Relaxed structures: amorphous Al52Lu21Hf18Si9 oxide

A learned potential made each cell by melting and quenching, and DFT then relaxed it at 0 K.

A cell of the glass, with its volume free (Al20Hf7Lu8O62Si3), relaxed in r2SCAN+rVV10:
100
Lattice="10.6248 0 0 0 10.6248 0 0 0 10.6248" pbc="T T T"
Al 7.152 1.134 0.004
O 8.824 1.508 0.088
Si 10.136 2.428 0.269
O 8.238 8.038 0.305
O 4.154 10.282 0.269
O 6.479 5.84 0.394
O 3.431 6.264 0.413
O 2.191 8.591 0.713
Lu 4.393 1.712 0.769
O 3.41 3.628 1.204
Al 9.25 9.159 1.214
O 5.374 8.135 1.32
O 8.952 5.648 1.385
O 1.117 6.078 1.351
Si 2.357 7.153 1.354
O 6.362 1.082 1.603
O 10.062 3.187 1.7
Si 10.267 6.401 1.995
O 10.134 7.999 2.232
Lu 3.888 9.517 2.323
Hf 6.12 6.475 2.361
O 8.482 10.008 2.506
O 3.742 1.375 2.772
O 2.859 7.399 2.884
Hf 9.002 4.009 3.169
O 7.109 4.857 3.196
Hf 7.132 0.519 3.441
Lu 3.252 3.712 3.372
O 4.682 5.73 3.536
O 10.193 5.839 3.511
O 6.928 7.561 3.75
O 5.476 9.947 3.702
O 2.318 9.991 3.707
O 8.214 2.248 3.786
Al 2.862 0.94 4.247
Lu 8.948 8.304 4.177
O 1.808 2.336 4.301
Al 3.349 6.737 4.532
O 4.978 3.358 4.558
Al 6.104 4.715 4.739
O 10.182 3.777 4.833
Al 6.104 8.703 4.869
O 2.579 5.145 5.039
Al 1.559 9.192 5.013
O 7.631 9.812 5.025
O 10.48 9.31 5.113
O 4.413 8.022 5.211
Al 0.59 2.551 5.53
O 6.634 1.405 5.564
O 1.873 7.566 5.594
O 3.791 1.127 5.735
Al 8.205 2.386 5.671
O 7.581 4.093 5.666
Lu 0.155 5.66 5.678
O 9.856 1.437 5.772
O 9.003 6.826 5.803
Al 5.122 2.215 5.863
O 5.741 5.738 6.173
O 1.788 10.462 6.247
O 6.621 8.197 6.617
Hf 10.387 10.437 6.855
O 1.383 3.06 7.042
Hf 7.607 5.962 6.95
Lu 3.084 4.591 7.164
Al 3.296 0.178 7.262
O 4.823 3.12 7.333
Hf 4.753 8.112 7.324
O 4.978 10.169 7.331
Lu 7.034 10.561 7.274
O 8.108 1.982 7.532
O 9.534 4.717 7.453
Al 1.912 7.589 7.5
O 1.121 5.967 7.608
O 3.457 6.621 7.663
O 8.817 9.574 7.725
O 2.933 9.064 8.039
O 0.535 8.588 8.116
Al 8.646 3.427 8.311
O 0.4 0.837 8.375
O 7.205 4.406 8.554
O 2.917 1.199 8.717
Al 1.446 2.241 8.739
O 7.846 6.899 8.723
Al 5.707 3.554 8.776
Al 0.151 5.059 8.808
Hf 9.402 8.281 9.112
O 1.818 4.126 9.299
O 5.264 7.863 9.323
O 4.509 4.756 9.403
O 9.912 3.517 9.597
Lu 1.663 10.071 9.747
O 10.016 6.345 9.763
O 6.784 10.266 9.756
O 5.983 2.316 9.959
Al 5.037 6.347 10.128
Al 3.034 4.588 10.469
Al 8.178 6.284 10.453
Al 5.545 9.21 10.455
O 10.257 9.561 10.479
O 0.995 1.813 10.573

A cell of the glass, with its volume free (Al20Hf7Lu8O64Si4), relaxed in r2SCAN+rVV10:
103
Lattice="10.8185 0 0 0 10.8185 0 0 0 10.8185" pbc="T T T"
O 1.726 8.435 0.117
O 6.729 9.007 0.053
O 5.165 2.488 0.35
Al 5.24 7.977 0.352
Al 1.45 1.578 0.497
O 3.021 0.73 0.579
Al 8.214 8.31 0.733
O 2.593 5.775 0.835
O 8.502 6.606 0.826
O 5.735 6.457 0.923
Al 7.069 10.765 0.944
O 4.108 9.017 1.171
Hf 0.452 9.583 1.166
Al 10.125 6.172 1.27
O 0.073 0.847 1.53
O 6.896 4.205 1.473
O 8.121 1.289 1.729
O 2.207 2.78 1.674
O 5.608 0.31 1.799
Hf 4.205 1.981 1.906
O 10.643 7.729 1.98
O 7.846 9.418 2.136
Al 5.705 5.283 2.188
Al 7.337 2.788 2.35
Hf 2.224 4.655 2.338
O 4.242 4.261 2.509
O 10.774 5.062 2.524
Al 4.635 9.901 2.587
O 8.815 3.202 3.137
O 3.573 0.358 3.181
O 1.39 9.373 3.155
Lu 9.903 1.337 3.41
O 6.006 2.493 3.483
Al 0.644 7.787 3.551
O 2.016 6.564 3.664
O 6.006 5.735 3.849
O 5.059 8.762 3.803
Si 8.08 9.654 3.774
Al 9.808 4.39 3.885
O 9.615 10.125 3.888
Al 2.216 10.641 4.08
O 1.156 1.196 4.206
O 2.526 3.575 4.252
O 7.151 0.025 4.351
O 7.79 8.205 4.507
O 10.761 3.209 4.735
Lu 4.671 4.012 4.802
O 10.479 7.296 4.875
Al 6.397 1.478 4.965
Si 1.425 2.614 4.972
Hf 5.718 7.423 5.034
O 8.792 5.148 5.098
Si 2.466 6.438 5.224
O 4.028 6.143 5.381
Al 8.831 6.991 5.391
O 4.739 1.841 5.553
O 2.684 10.453 5.74
O 7.765 2.335 5.886
O 1.546 5.345 6.003
O 2.156 7.786 6.085
Al 7.722 4.14 6.254
O 7.185 6.616 6.298
O 5.983 4.186 6.445
O 1.821 2.449 6.529
O 5.169 8.101 6.889
Al 2.044 9.342 6.91
O 5.988 0.146 7.128
Hf 4.095 0.731 7.109
O 9.296 7.166 7.215
Al 1.913 4.053 7.265
Lu 0.527 6.747 7.35
O 3.583 4.432 7.41
O 0.469 9.066 7.623
Si 7.935 6.439 7.736
Lu 7.819 1.181 7.797
O 8.214 4.843 7.856
Al 5.173 3.708 8.027
Lu 4.191 6.52 8.07
O 8.311 9.815 8.136
O 0.531 4.585 8.204
O 2.967 10.069 8.179
O 4.258 2.151 8.46
Lu 6.22 9.189 8.521
O 6.616 2.72 8.709
O 9.767 1.127 8.755
O 2.157 6.772 8.766
Hf 10.107 10.017 8.912
O 7.3 7.099 9.038
O 5.394 5.109 9.099
O 4.456 8.1 9.613
O 4.967 10.738 9.612
Al 5.619 1.595 9.744
Al 10.719 4.278 9.795
O 7.342 0.803 10.187
Hf 3.203 9.9 10.211
Lu 7.162 5.107 10.316
O 0.986 10.7 10.254
O 0.564 2.782 10.419
O 9.074 3.953 10.37
Al 1.801 6.736 10.467
O 0.185 5.904 10.567
Lu 9.314 1.894 10.748
O 9.576 9.259 10.812

A cell of the glass, with its volume free (Al20Hf7Lu8O62Si3), relaxed in r2SCAN+rVV10:
100
Lattice="10.8247 0 0 0 10.8247 0 0 0 10.8247" pbc="T T T"
Al 2.168 3.495 0.148
O 4.262 10.582 0.073
Hf 4.861 8.817 0.16
O 1.591 9.694 0.377
O 8.495 10.36 0.52
O 5.427 6.061 0.61
Al 3.651 6.319 0.865
Al 9.114 7.016 0.931
Al 3.916 1.215 1.043
Hf 9.626 4.065 1.085
Al 9.175 1.057 1.211
O 5.602 1.76 1.248
O 0.853 3.908 1.242
O 7.974 5.705 1.409
O 10.481 6.049 1.429
O 6.425 8.846 1.428
O 0.121 0.804 1.543
O 3.316 3 1.613
O 8.283 2.602 1.672
Si 6.43 5.752 1.901
O 4.086 7.948 1.918
Al 1.32 10.404 1.922
O 5.988 4.19 2.097
O 9.159 8.29 2.19
Al 7.897 9.616 2.162
O 2.879 0.392 2.283
Al 6.677 2.597 2.297
O 2.955 5.658 2.358
Al 0.704 5.146 2.645
O 8.573 0.33 2.836
Al 5.575 8.328 3.009
Al 3.321 3.968 3.086
O 1.022 9.151 3.132
O 10.113 4.046 3.188
O 6.114 6.656 3.177
Lu 2.591 7.622 3.421
Al 10.417 8.067 3.444
O 6.795 9.436 3.73
O 0.628 6.609 3.754
O 1.755 4.165 3.86
O 6.873 2.243 4.003
O 4.372 3.127 4.242
O 4.356 8.979 4.301
Lu 3.301 0.2 4.358
Al 8.248 1.098 4.351
Hf 0.286 2.694 4.399
O 1.426 1.065 4.835
O 9.557 8.374 4.894
Si 5.59 2.461 5.089
O 5.157 0.841 5.185
O 9.513 1.848 5.232
Al 6.215 10.145 5.229
O 2.917 6.861 5.312
O 7.642 0.184 5.7
Lu 1.284 5.565 5.844
O 0.781 3.425 6.062
O 2.728 9.972 6.136
O 6.178 3.203 6.356
Hf 3.872 8.224 6.391
Si 9.998 8.412 6.429
O 5.819 9.253 6.708
O 10.563 9.934 6.709
Hf 1.313 0.417 6.829
O 0.111 7.101 6.799
O 5.025 6.704 7.104
Lu 8.835 0.937 7.314
O 2.565 1.983 7.474
O 2.409 4.83 7.529
O 8.83 8.044 7.507
Al 1.383 3.38 7.798
Al 6.936 3.951 7.801
O 7.853 5.499 7.803
Lu 6.851 7.345 7.857
O 10.749 1.603 8.012
O 10.606 4.484 7.952
O 2.76 7.921 7.981
O 8.237 2.792 8.24
O 5.079 0.689 8.306
Al 6.092 10.169 8.302
Lu 3.732 5.909 8.621
Hf 9.788 6.204 8.556
O 7.811 10.35 8.634
Al 3.487 1.106 8.74
O 2.144 10.667 8.728
O 5.582 4.333 8.91
Al 9.82 3.236 9.068
O 5.817 8.671 9.25
O 10.502 9.774 9.425
Hf 1.545 8.617 9.516
O 1.129 3.065 9.59
O 0.452 7.019 9.593
Al 8.826 9.449 9.831
Lu 0.596 0.786 10.091
O 9.34 4.742 10.055
O 8.652 7.666 10.163
O 3.393 2.078 10.273
O 3.279 7.501 10.403
O 9.709 2.15 10.577
O 3.262 4.877 10.587
Lu 5.093 3.669 10.821

A cell of the glass, with its volume free (Al20Hf7Lu8O64Si4), relaxed in r2SCAN+rVV10:
103
Lattice="10.6777 0 0 0 10.6777 0 0 0 10.6777" pbc="T T T"
O 7.085 5.046 0.191
O 5.435 0.772 0.323
Al 2.37 8.768 0.316
Al 0.65 4.688 0.443
O 10.602 6.377 0.587
O 9.652 3.944 0.745
Al 8.755 5.541 0.753
Al 7.12 1.09 0.87
O 9.7 9.061 0.931
Lu 5.224 9.314 0.869
O 1.511 10.162 1.034
O 0.147 1.499 1.169
O 4.445 4.056 1.237
O 5.869 7.053 1.263
O 3.378 8.067 1.451
O 2.875 1.749 1.601
Al 9.548 2.605 1.826
O 7.173 10.159 1.757
Si 1.57 0.917 1.916
Al 5.271 5.486 1.911
O 7.906 2.067 2.11
O 1 4.646 2.275
Al 3.993 2.802 2.435
O 8.935 5.873 2.519
Lu 10.224 7.61 2.534
O 4.486 9.775 2.885
O 3.922 6.035 3.006
O 6.327 4.736 3.061
Al 2.309 5.281 3.215
Si 7.956 9.911 3.172
O 5.254 1.891 3.288
O 8.203 8.332 3.319
O 1.646 7.18 3.357
Hf 3.633 8.005 3.427
O 9.389 10.592 3.422
O 1.293 0.734 3.473
O 9.896 2.705 3.574
O 3.297 3.746 3.743
Al 5.192 0.265 3.895
Lu 7.13 2.949 3.949
Lu 7.293 6.443 3.923
Al 10.412 1.098 4.169
Lu 10.268 4.75 4.21
O 6.871 10.531 4.238
O 5.327 7.666 4.714
O 9.943 6.939 4.848
O 1.654 5.123 4.949
O 2.593 9.047 4.916
O 8.193 4.635 4.96
Hf 3.668 4.422 5.628
Lu 1.412 7.216 5.615
O 4.667 10.602 5.583
O 7.797 1.913 5.804
O 10.357 1.183 5.904
O 5.615 5.231 5.909
Si 3.174 10.082 6.005
O 7.379 7.011 6.054
O 4.406 2.715 6.192
O 3.586 6.545 6.247
Si 5.403 6.872 6.194
Al 9.094 7.861 6.234
Lu 6.845 0.094 6.426
O 2.273 0.69 6.447
O 10.103 3.995 6.629
O 0.189 8.593 6.617
O 8.583 9.57 6.572
Al 9.227 2.395 6.772
Hf 8.071 5.143 6.938
Al 3.12 2.104 7.169
O 2.247 3.639 7.241
Hf 10.438 10.349 7.297
O 3.148 9.253 7.418
O 9.295 6.629 7.554
Al 0.799 4.56 7.73
O 1.332 6.283 7.675
O 5.392 7.516 7.721
O 7.993 3.288 8.078
O 9.488 1.28 8.218
O 6.482 0.904 8.354
O 6.781 5.414 8.43
Lu 3.259 7.221 8.379
O 3.684 1.247 8.631
Al 2.856 10.397 8.749
O 1.127 0.003 8.936
Al 7.987 1.582 9.038
O 9.684 9.16 9.074
O 10.601 4.894 9.244
Hf 10.5 6.946 9.224
O 5.042 3.389 9.348
Al 5.245 1.604 9.456
Al 6.811 3.946 9.46
O 1.536 7.924 9.743
O 4.349 6.022 9.825
Hf 6.306 6.792 9.826
O 6.663 8.796 9.963
O 3.639 9.433 9.966
O 8.478 7.033 10.238
O 7.183 2.447 10.32
O 2.145 4.242 10.333
Al 3.842 4.358 10.265
Al 8.366 8.885 10.343
O 8.452 0.362 10.411
Hf 10.461 10.546 10.495

A cell of the glass, with its volume free (Al20Hf7Lu8O62Si3), relaxed in r2SCAN+rVV10:
100
Lattice="10.6279 0 0 0 10.6279 0 0 0 10.6279" pbc="T T T"
Lu 3.613 8.135 0.05
O 8.367 1.542 0.165
Lu 5.185 0.741 0.268
Al 1.938 2.922 0.4
O 9.403 9.428 0.422
O 2.42 6.367 0.482
Al 0.349 8.647 0.545
O 0.22 2.31 0.608
O 2.967 1.552 0.771
O 6.565 5.089 0.846
Hf 7.426 3.209 0.902
O 1.11 10.325 1.15
O 5.419 7.286 1.218
O 5.711 2.438 1.544
O 9.536 5.561 1.48
Lu 9.795 0.602 1.668
O 1.699 3.955 1.837
Al 2.664 5.381 1.88
O 4.219 4.658 1.974
Al 5.62 5.729 2.22
O 0.431 7.796 2.153
O 3.179 8.754 2.227
O 5.017 10.488 2.165
O 8.442 2.948 2.58
Si 9.987 6.612 2.629
Lu 2.789 0.399 2.666
Al 4.743 3.178 2.802
Lu 10.48 3.583 2.978
Hf 5.151 8.685 3.002
O 2.512 6.435 3.182
O 8.665 7.401 3.173
Al 1.887 8.134 3.342
O 0.365 1.511 3.361
O 5.964 4.207 3.635
O 9.478 9.922 3.591
O 0.133 5.719 3.735
O 5.5 6.713 3.701
O 3.866 2.158 3.927
O 1.529 9.828 3.967
Si 8.498 8.729 4.114
O 6.932 9.193 4.081
Al 0.185 0.276 4.641
Lu 7.596 3.224 4.724
Al 1.759 5.913 4.745
O 4.388 9.165 4.739
O 9.644 3.632 4.993
O 3.299 4.863 5.084
O 1.824 7.642 5.098
O 7.165 1.162 5.201
Hf 5.184 5.458 5.219
Al 4.042 2.239 5.749
O 8.782 8.188 5.67
O 7.118 5.389 5.903
Hf 5.99 10.18 5.853
O 9.529 0.108 6.021
O 1.34 0.68 6.015
Lu 2.526 9.447 6.044
O 1.066 5.106 6.145
O 4.385 0.59 6.197
O 5.32 3.459 6.367
Al 10.187 4.336 6.522
Al 8.284 1.154 6.73
O 2.831 2.653 6.939
O 8.057 2.95 6.948
O 6.109 8.17 6.89
Al 9.623 9.221 6.918
O 4.47 6.177 7.029
Hf 7.847 6.765 7.181
Lu 2.779 4.738 7.317
O 0.618 8.806 7.292
Al 1.401 1.76 7.384
O 6.96 0.208 7.529
O 9.355 5.612 7.458
O 0.15 3.022 7.591
Si 4.789 7.629 7.724
O 3.564 8.627 7.701
Hf 6.615 3.692 7.993
O 8.637 8.565 8.223
O 9.05 1.119 8.426
O 1.973 6.391 8.469
O 6.667 5.6 8.578
Al 0.98 7.803 8.642
O 1.311 1.195 9.065
Al 7.504 0.773 9.215
O 5.131 7.378 9.32
O 6.302 2.215 9.353
Hf 9.951 2.667 9.474
O 2.532 3.948 9.692
O 8.362 4.032 9.831
O 0.055 4.629 9.859
Al 1.584 5.446 9.884
O 1.596 8.925 9.883
O 10.549 7.174 10.007
Al 8.205 8.788 9.951
O 6.895 10.001 10.123
O 3.731 10.162 10.092
Al 2.066 0.113 10.245
Al 9.362 5.766 10.296
Al 6.328 6.424 10.272
O 7.97 7.051 10.263

A cell of the glass, with its volume free (Al20Hf6Lu8O62Si4), relaxed in r2SCAN+rVV10:
100
Lattice="10.5566 0 0 0 10.5566 0 0 0 10.5566" pbc="T T T"
O 9.508 1.971 0.147
Al 10.18 6.726 0.282
O 3.071 8.506 0.256
Al 8.132 9.405 0.267
O 6.752 8.331 0.399
O 8.886 5.505 0.465
O 9.546 8.331 0.598
O 4.512 0.454 0.754
Al 2.338 2.752 0.792
Lu 6.704 6.253 0.84
Al 5.132 2.392 1.027
O 1.359 1.156 1.055
O 3.011 5.596 1.07
O 5.496 4.412 1.513
O 8.448 10.465 1.632
O 0.176 6.225 1.926
O 8.422 3.635 2.001
O 1.371 3.703 1.967
Si 4.321 5.359 2.099
O 6.385 1.924 2.201
Lu 10.105 1.771 2.323
O 3.573 2.163 2.262
Al 9.276 5.225 2.298
O 4.956 6.87 2.276
Al 4.046 0.428 2.435
Al 1.727 5.483 2.451
O 8.1 6.599 2.727
Al 7.232 0.359 2.885
Lu 9.496 8.626 2.901
O 3.06 9.65 2.999
O 2.338 7.096 3.188
Al 3.845 8.008 3.18
Al 7.163 3.042 3.315
O 5.497 0.035 3.442
O 3.639 4.771 3.407
O 0.161 10.387 3.689
O 8.294 1.63 3.761
O 7.801 9.436 3.84
Lu 2.485 3.108 3.979
O 9.26 4.773 4.097
O 6.639 4.702 4.16
O 1.235 5.095 4.211
O 0.414 2.511 4.265
Al 7.909 5.871 4.326
O 10.389 7.423 4.624
O 3.362 1.22 4.733
Hf 1.964 10.25 4.734
O 5.986 2.475 4.787
Al 1.597 6.792 4.762
O 4.593 8.189 4.754
Al 5.121 0.99 4.876
Al 0.008 4.126 5.157
Lu 9.517 0.902 5.438
Al 6.036 3.968 5.647
O 1.937 8.41 5.562
Lu 6.653 8.811 5.554
O 8.117 6.972 5.685
O 2.974 6.285 5.942
Si 9.731 7.062 6.093
O 5.681 0.065 6.212
O 0.82 0.264 6.319
O 9.638 3.022 6.357
O 1.923 3.863 6.382
Al 3.688 8.017 6.365
O 10.402 5.611 6.474
O 8.342 10.03 6.509
O 4.607 4.249 6.572
Si 3.137 4.893 6.733
O 3.234 9.956 6.694
O 7.277 4.228 6.818
O 5.321 7.844 7.122
O 10.195 8.163 7.198
Al 4.524 0.245 7.518
Si 8.508 3.431 7.457
Hf 1.385 9.372 7.654
Al 8.855 9.316 8.013
O 5.191 1.763 8.124
O 2.689 7.858 8.076
O 8.007 2.099 8.204
Lu 0.807 4.588 8.353
O 3.057 5.095 8.372
O 7.916 7.869 8.417
O 9.286 4.169 8.7
O 10.288 10.103 8.793
Lu 5.044 3.875 8.925
Al 6.713 1.189 8.96
Hf 6.059 8.141 8.953
O 4.906 9.849 8.96
O 2.272 0.069 9.142
O 7.616 10.23 9.299
O 1.355 2.947 9.621
O 6.795 4.785 9.709
O 0.892 6.295 9.721
Hf 0.554 1.146 9.817
O 4.993 6.606 9.758
Hf 2.967 6.833 9.839
Al 3.604 10.033 10.183
O 6.468 2.329 10.293
Hf 8.204 3.541 10.403
O 3.858 3.052 10.477
